Relaxed structures from a DFT study of randomly placed Al atoms on Sc sites in Al3Sc (Pm-3m); 2.9 per 100 lattice sites, or 12% of the Sc sites

They can include metastable forms, forms that only their symmetry keeps from distorting, and reference structures, such as a clean host or a free molecule. Many lattices were held, and may come from another functional. Learned potentials proposed many of the starting structures, and made any amorphous part.

A periodic cell (162 Al and 46 Sc atoms), relaxed in PBEsol with the lattice free:
208
Lattice="0.0003 8.1465 -12.225 0.003 12.2194 8.1498 16.3019 0.0029 0.0015" pbc="T T T"
Al 2.029 8.145 -10.196
Al 6.116 8.148 -10.189
Al 14.269 8.148 -10.189
Al 10.195 8.151 -10.183
Al 0 10.187 -10.177
Al 4.074 10.181 -10.185
Al 8.151 10.19 -10.183
Al 12.23 10.212 -10.157
Al 2.036 6.098 -8.154
Al 10.184 6.109 -8.151
Sc 4.062 8.132 -8.182
Sc 12.241 8.097 -8.156
Al 6.1 6.112 -8.146
Al 14.287 6.1 -8.147
Sc 0.007 8.14 -8.149
Sc 8.145 8.141 -8.145
Al 2.044 10.17 -8.144
Al 6.105 10.168 -8.141
Al 10.219 10.206 -8.147
Al 14.238 10.21 -8.148
Sc 0.035 12.213 -8.144
Sc 4.071 12.226 -8.145
Sc 8.115 12.206 -8.142
Al 12.229 12.218 -8.146
Al 10.217 14.224 -8.149
Al 14.241 14.234 -8.14
Al 2.046 4.081 -6.079
Al 6.065 4.081 -6.077
Al 14.302 4.071 -6.073
Al 0.002 6.094 -6.073
Al 4.069 6.105 -6.072
Al 8.149 6.112 -6.098
Al 12.236 6.103 -6.099
Al 2.059 8.143 -6.074
Al 6.079 8.136 -6.081
Al 10.2 8.149 -6.123
Al 14.264 8.149 -6.118
Al 4.073 10.139 -6.075
Al 8.148 10.18 -6.112
Al 12.228 10.207 -6.143
Al 16.301 10.186 -6.122
Al 2.038 12.217 -6.096
Al 6.109 12.21 -6.101
Al 10.215 12.218 -6.139
Al 14.243 12.23 -6.136
Al 8.159 14.247 -6.122
Al 12.235 14.235 -6.136
Al 4.075 14.263 -6.107
Al 16.296 14.289 -6.083
Al 2.011 16.293 -6.084
Al 6.121 16.294 -6.117
Al 10.199 16.289 -6.124
Al 14.29 16.289 -6.082
Al 0.05 4.089 -4.074
Al 4.043 4.108 -4.077
Sc 8.194 4.061 -4.085
Sc 12.195 4.075 -4.071
Al 2.043 6.109 -4.075
Al 6.07 6.101 -4.076
Al 10.191 6.116 -4.075
Al 14.304 6.076 -4.073
Al 4.065 8.104 -4.07
Sc 12.227 8.148 -4.07
Sc 8.195 8.162 -4.075
Sc 16.253 8.207 -4.071
Al 2.077 10.146 -4.073
Al 6.074 10.14 -4.074
Al 10.205 10.2 -4.072
Al 14.242 10.205 -4.072
Sc 4.076 12.244 -4.076
Sc 8.153 12.215 -4.074
Sc 12.229 12.223 -4.073
Sc 16.301 12.186 -4.075
Al 6.121 14.248 -4.075
Al 10.204 14.239 -4.073
Al 2.007 14.281 -4.077
Al 14.293 14.285 -4.073
Al 0.011 16.299 -4.071
Sc 4.108 16.289 -4.072
Sc 8.169 16.274 -4.075
Sc 12.201 16.293 -4.073
Al 2.014 18.309 -4.076
Al 6.122 18.336 -4.077
Al 10.192 18.336 -4.079
Al 14.297 18.306 -4.077
Al 0.011 2.074 -2.072
Al 4.069 2.084 -2.075
Al 2.044 4.082 -2.072
Al 6.075 4.081 -2.078
Al 14.307 4.077 -2.075
Al 0.001 6.089 -2.075
Al 4.07 6.106 -2.077
Al 8.148 6.11 -2.054
Al 2.057 8.143 -2.07
Al 6.082 8.137 -2.067
Al 4.073 10.139 -2.074
Al 2.037 12.219 -2.054
Al 16.301 14.282 -2.063
Al 2.013 16.292 -2.069
Al 14.295 16.288 -2.063
Al 0.004 18.309 -2.069
Al 4.074 18.325 -2.051
Al 12.235 18.323 -2.053
Al 8.143 2.045 -2.044
Al 12.236 2.045 -2.045
Al 10.186 4.074 -2.031
Al 12.233 6.108 -2.043
Al 10.195 8.148 -2.026
Al 14.264 8.148 -2.027
Al 0.001 10.184 -2.023
Al 8.148 10.18 -2.034
Al 12.228 10.212 -2.005
Al 6.105 12.212 -2.045
Al 10.211 12.224 -2.005
Al 14.245 12.233 -2.006
Al 8.155 14.248 -2.026
Al 12.235 14.235 -2.008
Al 4.073 14.258 -2.045
Al 6.123 16.292 -2.037
Al 10.199 16.287 -2.026
Al 8.156 18.331 -2.039
Sc 0.001 0.048 0
Sc 4.07 0.01 -0.006
Sc 8.152 0.017 0.002
Sc 12.234 0.011 -0.012
Al 6.107 2.046 -0.006
Al 10.194 2.048 0.001
Al 2.04 2.055 -0.002
Al 14.266 2.056 -0.004
Sc 0.007 4.077 0.022
Sc 4.079 4.073 0.033
Sc 8.142 4.081 -0.008
Sc 12.229 4.077 -0.024
Al 2.045 6.103 0.002
Al 6.099 6.112 -0.003
Al 10.193 6.103 0.003
Al 14.267 6.099 0
Sc 4.069 8.142 0.022
Sc 8.152 8.131 0.004
Sc 12.232 8.111 -0.004
Sc 16.301 8.134 0.014
Al 2.043 10.172 -0.002
Al 6.104 10.171 -0.006
Al 10.212 10.208 0
Al 14.241 10.214 0.003
Sc 0.047 12.222 0
Sc 4.063 12.235 -0.003
Sc 8.105 12.215 -0.001
Al 12.228 12.217 -0.001
Al 10.218 14.227 0
Al 14.25 14.234 0.005
Al 2.032 14.283 0.002
Al 6.107 14.266 0.006
Sc 0.009 16.303 0.008
Sc 4.079 16.292 -0.037
Sc 8.145 16.304 0.01
Sc 12.237 16.325 0.001
Al 2.038 4.074 2.041
Al 6.115 4.075 2.037
Al 4.075 6.116 2.041
Al 8.153 6.1 2.047
Al 2.037 8.148 2.039
Al 6.116 8.145 2.037
Al 10.204 8.145 2.036
Al 14.25 8.148 2.037
Al 4.073 10.187 2.034
Al 8.153 10.191 2.031
Al 12.232 10.211 2.005
Al 16.301 10.197 2.028
Al 6.102 12.228 2.044
Al 10.216 12.219 2.006
Al 14.249 12.232 2.011
Al 12.244 14.227 2.011
Al 8.145 14.257 2.032
Al 10.202 16.291 2.023
Al 10.213 4.074 2.069
Al 14.24 4.075 2.071
Al 12.227 6.08 2.072
Al 16.301 6.106 2.051
Al 2.041 12.227 2.054
Al 0.008 14.285 2.064
Al 4.069 14.304 2.075
Sc 16.295 8.166 4.044
Al 2.03 6.124 4.08
Al 6.117 6.115 4.075
Sc 4.079 8.155 4.077
Sc 8.161 8.159 4.065
Sc 12.228 8.177 4.077
Al 2.031 10.179 4.079
Al 6.12 10.188 4.074
Al 10.195 10.191 4.071
Al 14.267 10.188 4.077
Sc 0.004 12.195 4.073
Sc 4.071 12.183 4.084
Sc 8.148 12.227 4.071
Sc 12.239 12.21 4.108
Al 10.2 14.24 4.072
Al 2.051 14.308 4.075
Al 6.065 14.305 4.074
Al 14.311 14.295 4.07
Al 4.074 10.178 6.124
Al 8.158 10.188 6.112
Al 12.233 10.176 6.123
Al 16.301 10.164 6.148
Al 2.031 12.228 6.106
Al 6.11 12.232 6.108
Al 10.188 12.222 6.111
Al 14.286 12.228 6.114

A periodic cell (162 Al and 46 Sc atoms), relaxed in PBEsol with the lattice free:
208
Lattice="-12.219 -8.1426 -4.0793 -8.1453 4.0785 12.2219 -4.0828 12.2248 -8.1512" pbc="T T T"
Al -14.307 4.092 -10.157
Al -12.234 6.119 -10.177
Al -14.296 2.086 -8.155
Sc -12.201 4.084 -8.152
Al -14.308 6.128 -8.153
Sc -12.207 8.157 -8.16
Al -16.318 4.119 -8.132
Al -10.188 6.119 -8.15
Sc -8.144 8.149 -8.138
Al -6.117 10.2 -8.146
Al -12.226 -2.031 -6.126
Al -14.273 0.01 -6.131
Al -10.187 0.005 -6.116
Al -8.148 2.046 -6.105
Al -16.302 2.092 -6.139
Al -12.229 2.051 -6.125
Al -18.341 4.093 -6.109
Al -14.296 4.093 -6.149
Al -10.191 4.08 -6.113
Al -16.306 6.12 -6.149
Al -12.23 6.125 -6.129
Al -8.149 6.11 -6.106
Al -14.294 8.151 -6.145
Al -10.19 8.155 -6.112
Al -6.104 8.159 -6.1
Al -8.15 10.198 -6.11
Al -4.083 10.232 -6.081
Al -6.083 12.235 -6.088
Sc -12.227 -4.055 -4.103
Al -14.269 -2.038 -4.075
Al -10.192 -2.039 -4.075
Sc -16.296 0 -4.094
Sc -12.238 0.002 -4.097
Sc -8.152 -0.003 -4.069
Al -14.274 2.04 -4.076
Al -10.192 2.037 -4.082
Al -18.354 2.075 -4.077
Al -6.083 2.069 -4.08
Sc -12.238 4.082 -4.077
Sc -8.174 4.082 -4.074
Al -4.076 4.085 -4.07
Al -18.359 6.086 -4.087
Al -14.277 6.127 -4.081
Al -10.19 6.122 -4.078
Al -6.09 6.09 -4.076
Al -2.069 6.092 -4.075
Sc -16.312 8.165 -4.059
Sc -12.22 8.163 -4.077
Sc -8.146 8.159 -4.076
Sc -4.09 8.164 -4.064
Al -14.272 10.184 -4.085
Al -10.182 10.194 -4.076
Al -6.092 10.24 -4.073
Sc -8.182 12.235 -4.104
Sc -16.272 4.08 -4.049
Al -4.074 2.07 -2.068
Al -18.367 4.075 -2.064
Al -6.08 4.078 -2.063
Al -2.071 4.077 -2.065
Al -20.376 6.091 -2.071
Al -16.306 6.113 -2.051
Al -8.146 6.114 -2.05
Al -4.075 6.086 -2.058
Al -18.35 8.154 -2.051
Al -12.224 -6.104 -2.011
Al -14.229 -4.074 -2.01
Al -10.217 -4.077 -2.015
Al -12.225 -2.059 -2.004
Al -16.293 -2.015 -2.005
Al -8.154 -2.042 -2.038
Al -18.311 0.012 -2.013
Al -14.277 0.001 -2.009
Al -10.197 -0.001 -2.044
Al -6.105 0.007 -2.046
Al -16.303 2.011 -2.017
Al -12.231 2.031 -2.043
Al -8.146 2.047 -2.048
Al -14.265 4.074 -2.033
Al -10.19 4.082 -2.041
Al -12.225 6.119 -2.039
Al -14.26 8.156 -2.042
Al -10.182 8.156 -2.033
Al -6.11 8.155 -2.042
Al -16.301 10.196 -2.044
Al -12.225 10.195 -2.031
Al -8.149 10.226 -2.013
Al -10.17 12.23 -2.011
Al -8.156 14.232 -2.019
Al -14.218 -6.111 0.002
Sc -16.293 -4.096 -0.011
Al -12.229 -4.094 -0.005
Al -10.217 -2.073 -0.004
Al -14.242 -2.044 -0.006
Al -6.109 -2.031 -0.003
Al -16.29 -0.027 0.001
Sc -12.184 0.037 0.007
Sc -8.149 0.006 -0.016
Sc -4.08 0.019 0.014
Al -18.302 2.013 -0.01
Al -14.294 2.007 -0.003
Al -2.028 2.044 -0.004
Al -10.174 2.053 -0.001
Al -6.114 2.056 -0.002
Sc -20.386 4.076 0.037
Sc -16.297 4.104 -0.014
Sc -12.225 4.071 -0.008
Sc -8.144 4.09 -0.027
Sc -4.07 4.069 0.034
Al -22.409 6.126 -0.006
Al -18.351 6.112 -0.005
Al -14.259 6.114 -0.004
Al -10.181 6.11 -0.001
Al -6.1 6.109 0.001
Sc -16.309 8.142 -0.015
Sc -12.217 8.146 0.013
Sc -8.137 8.121 -0.016
Sc -20.381 8.17 0.003
Al -18.336 10.195 -0.005
Al -14.263 10.188 -0.005
Al -10.157 10.217 -0.008
Sc -12.257 12.23 -0.004
Al -8.142 12.222 -0.009
Al -10.167 14.239 -0.011
Al -14.231 -4.079 1.998
Al -12.22 -2.066 1.992
Al -16.291 -2.023 1.99
Al -8.15 -2.042 2.024
Al -18.312 0.004 1.994
Al -14.275 0 2
Al -10.179 0.005 2.036
Al -6.123 0.007 2.035
Al -20.37 2.031 2.034
Al -16.294 2.015 2.005
Al -12.221 2.041 2.037
Al -22.427 4.093 2.046
Al -18.321 4.08 2.025
Al -14.267 4.074 2.024
Al -20.38 6.133 2.039
Al -16.298 6.117 2.035
Al -12.218 6.105 2.04
Al -18.338 8.158 2.029
Al -14.265 8.154 2.034
Al -10.167 8.155 2.029
Al -16.298 10.194 2.031
Al -12.221 10.202 2.027
Al -8.143 10.211 2.008
Al -14.263 12.231 2.037
Al -10.159 12.229 2.002
Al -12.221 14.255 2.023
Al -4.078 2.046 2.053
Al -8.149 2.07 2.058
Al -10.156 4.079 2.061
Al -6.135 4.08 2.062
Al -8.145 6.098 2.067
Sc -12.211 8.167 4.035
Sc -16.287 -4.048 4.055
Al -18.332 -2.036 4.059
Al -14.255 -2.034 4.061
Sc -20.342 0.01 4.071
Sc -16.299 -0.015 4.081
Sc -12.218 0.003 4.072
Sc -8.147 -0.033 4.064
Al -18.321 2.042 4.064
Al -14.266 2.031 4.065
Al -10.149 2.074 4.069
Al -6.143 2.06 4.08
Sc -20.364 4.077 4.054
Sc -16.285 4.094 4.077
Sc -12.255 4.071 4.061
Al -8.127 4.091 4.063
Al -18.334 6.119 4.07
Al -14.25 6.128 4.073
Al -10.161 6.088 4.079
Al -6.114 6.116 4.073
Sc -16.304 8.153 4.072
Sc -8.177 8.179 4.074
Al -14.255 10.188 4.075
Al -10.19 10.196 4.07
Sc -12.224 12.232 4.072
Al -18.312 -4.071 6.097
Al -20.372 -2.016 6.096
Al -16.292 -2.037 6.107
Al -18.331 0.007 6.108
Al -14.255 0.004 6.105
Al -10.173 0.011 6.096
Al -16.293 2.043 6.106
Al -12.215 2.051 6.096
Al -8.14 2.066 6.081
Al -14.251 4.084 6.117
Al -10.16 4.087 6.08
Al -6.131 4.069 6.082
Al -12.217 6.143 6.131
Al -8.154 6.094 6.077
Al -10.212 8.15 6.138
Al -14.229 8.155 6.136
Al -12.227 10.17 6.137
Al -18.347 -2.027 8.147
Sc -16.297 0 8.148
Sc -12.204 0.021 8.131
Al -14.258 2.044 8.143
Al -10.172 2.054 8.138
Sc -12.219 4.055 8.144
Al -10.212 6.144 8.137
Sc -8.141 4.085 8.17
Al -14.25 0.008 10.18
Al -12.218 2.046 10.189
Al -10.198 4.086 10.176
Sc -8.145 4.073 12.171

A periodic cell (162 Al and 46 Sc atoms), relaxed in PBEsol with the lattice free:
208
Lattice="-4.0699 12.2248 0.001 -0.0026 -0.0022 -16.2932 -16.2884 -4.0779 -0.0032" pbc="T T T"
Sc -16.26 -0.007 -16.292
Sc -12.251 -0.003 -16.292
Al -4.081 4.028 -16.285
Sc -16.297 4.066 -16.291
Sc -8.146 8.116 -16.275
Sc -4.083 8.181 -16.29
Al -16.303 -2.051 -14.276
Al -12.208 -2.035 -14.267
Al -8.135 -1.995 -14.304
Al -14.25 -0.004 -14.251
Al -10.131 -0.005 -14.306
Al -6.114 0.005 -14.31
Al -2.089 0.007 -14.303
Al -16.3 2.027 -14.264
Al -12.208 2.029 -14.265
Al -8.135 2.005 -14.31
Al -4.086 2.026 -14.304
Al -18.336 4.062 -14.267
Al -14.252 4.069 -14.259
Al -10.177 4.063 -14.261
Al -6.083 4.06 -14.296
Al -2.08 4.059 -14.287
Al -16.289 6.11 -14.259
Al -12.217 6.106 -14.255
Al -8.144 6.102 -14.256
Al -4.077 6.067 -14.292
Al -18.325 8.145 -14.257
Al -14.246 8.157 -14.266
Al -10.184 8.158 -14.277
Al -6.109 8.151 -14.272
Al -8.157 10.234 -14.302
Al -4.084 10.191 -14.258
Sc -16.298 -0.014 -12.259
Al -14.259 -2.034 -12.219
Al -10.171 -2.034 -12.233
Sc -12.211 -0.004 -12.224
Sc -8.143 0.007 -12.194
Sc -4.072 0.003 -12.19
Sc -0.014 0.007 -12.229
Al -14.261 2.022 -12.218
Al -10.177 2.03 -12.228
Al -6.103 2.029 -12.228
Al -2.049 2.042 -12.226
Sc -16.296 4.062 -12.227
Sc -12.219 4.055 -12.219
Sc -8.137 4.062 -12.229
Sc -4.079 4.066 -12.198
Al -18.326 6.111 -12.226
Al -14.252 6.109 -12.225
Al -10.183 6.105 -12.219
Al -6.106 6.102 -12.225
Al -2.042 6.094 -12.224
Sc -4.072 8.146 -12.223
Sc -16.286 8.159 -12.221
Sc -12.21 8.154 -12.232
Sc -8.148 8.15 -12.239
Al -10.18 10.202 -12.232
Al -6.114 10.193 -12.228
Al -16.292 -2.013 -10.156
Al -12.22 -2.035 -10.179
Al -14.284 -0.005 -10.157
Al -10.187 -0.004 -10.185
Al -6.107 -0.002 -10.182
Al -2.027 0.001 -10.178
Al -16.291 2 -10.158
Al -12.219 2.025 -10.175
Al -8.143 2.042 -10.18
Al -4.073 2.043 -10.172
Al -18.319 4.069 -10.182
Al -14.257 4.064 -10.177
Al -10.181 4.072 -10.184
Al -6.114 4.073 -10.185
Al -2.012 4.073 -10.154
Al -16.288 6.11 -10.189
Al -12.212 6.107 -10.185
Al -8.148 6.108 -10.185
Al -4.074 6.108 -10.18
Al -14.249 8.147 -10.186
Al -10.183 8.143 -10.186
Al -18.33 8.152 -10.181
Al -6.109 8.153 -10.186
Al -12.215 10.176 -10.186
Al -8.144 10.183 -10.186
Al -4.075 10.189 -10.19
Sc -8.144 -0.013 -8.171
Sc -16.294 4.095 -8.151
Sc -8.151 8.154 -8.167
Al -14.285 -2.014 -8.148
Al -10.175 -2.041 -8.137
Al -16.286 -0.006 -8.146
Sc -12.189 -0.006 -8.146
Sc -4.073 -0.006 -8.147
Al -18.295 2.006 -8.149
Al -14.277 2.003 -8.146
Al -10.173 2.03 -8.135
Al -6.119 2.028 -8.139
Al -2.01 2.069 -8.147
Sc -12.202 4.071 -8.132
Sc -8.141 4.073 -8.144
Sc -4.115 4.082 -8.134
Al -18.323 6.11 -8.148
Al -14.247 6.107 -8.146
Al -10.172 6.116 -8.142
Al -6.118 6.125 -8.139
Sc -16.28 8.147 -8.141
Sc -12.215 8.147 -8.143
Sc -4.07 8.155 -8.149
Al -10.181 10.183 -8.136
Al -6.115 10.178 -8.145
Sc -4.075 12.19 -8.141
Al -16.289 -2.012 -6.142
Al -12.213 -2.03 -6.108
Al -8.139 -2.013 -6.063
Al -14.279 -0.003 -6.139
Al -10.141 -0.002 -6.063
Al -6.14 -0.005 -6.067
Al -2.03 0.002 -6.116
Al -16.29 2.004 -6.138
Al -12.21 2.021 -6.106
Al -8.143 2.001 -6.071
Al -4.074 2.04 -6.117
Al -18.318 4.07 -6.119
Al -14.261 4.064 -6.116
Al -10.165 4.069 -6.089
Al -6.126 4.078 -6.094
Al -2.008 4.073 -6.137
Al -16.29 6.108 -6.106
Al -12.21 6.114 -6.103
Al -8.147 6.14 -6.079
Al -4.079 6.117 -6.108
Al -10.156 8.147 -6.071
Al -18.33 8.152 -6.116
Al -14.243 8.154 -6.103
Al -6.135 8.152 -6.082
Al -8.143 10.158 -6.079
Al -4.076 10.182 -6.099
Al -14.257 -2.037 -4.079
Al -10.147 -2.005 -4.059
Sc -12.236 -0.004 -4.075
Sc -4.038 0.032 -4.116
Sc -0.016 0.007 -4.066
Al -14.259 2.03 -4.076
Al -10.143 2.002 -4.064
Al -6.127 2.003 -4.063
Al -2.041 2.049 -4.072
Sc -16.301 4.063 -4.07
Sc -12.218 4.062 -4.076
Sc -8.132 4.069 -4.067
Sc -4.079 4.067 -4.097
Al -18.326 6.113 -4.071
Al -14.256 6.106 -4.069
Al -10.153 6.135 -4.074
Al -6.133 6.139 -4.064
Al -2.04 6.094 -4.065
Sc -12.233 8.128 -4.067
Sc -4.044 8.148 -4.07
Sc -16.281 8.159 -4.074
Al -8.149 8.171 -4.063
Al -10.165 10.189 -4.062
Al -6.137 10.159 -4.068
Sc -16.29 -0.008 -4.042
Al -8.117 -0.015 -4.028
Al -10.157 4.07 -2.052
Al -8.135 6.139 -2.069
Al -6.135 8.148 -2.054
Al -10.155 8.156 -2.062
Al -16.297 -2.046 -2.025
Al -12.208 -2.024 -2.037
Al -8.128 -1.999 -2.035
Al -14.248 -0.002 -2.043
Al -10.127 -0.003 -2.028
Al -6.108 0.002 -2.039
Al -2.089 0.005 -2.005
Al -16.298 2.029 -2.031
Al -12.207 2.021 -2.039
Al -8.129 2.002 -2.032
Al -4.082 2.035 -2.004
Al -18.335 4.064 -2.027
Al -14.254 4.072 -2.037
Al -6.084 4.073 -2.004
Al -2.077 4.066 -2.002
Al -16.289 6.109 -2.037
Al -12.213 6.116 -2.046
Al -4.079 6.074 -1.999
Al -18.323 8.145 -2.041
Al -14.234 8.155 -2.036
Al -8.149 10.203 -2.04
Al -4.082 10.184 -2.042
Al -14.249 -2.048 -0.003
Al -10.132 -1.992 -0.012
Al -8.094 0.014 -0.037
Al -4.112 0.021 -0.033
Al -14.248 2.045 -0.002
Al -10.136 1.999 -0.012
Al -6.095 2.036 -0.013
Al -2.085 2.024 -0.003
Sc -12.194 4.075 -0.016
Sc -8.173 4.112 -0.001
Al -18.321 6.104 -0.003
Al -14.254 6.108 -0.002
Al -10.178 6.123 -0.006
Al -6.063 6.082 -0.007
Al -2.077 6.069 0
Sc -20.34 8.131 -0.01
Sc -12.209 8.122 0
Sc -16.28 8.155 -0.007
Al -10.175 10.236 -0.018
Al -6.168 10.221 -0.006
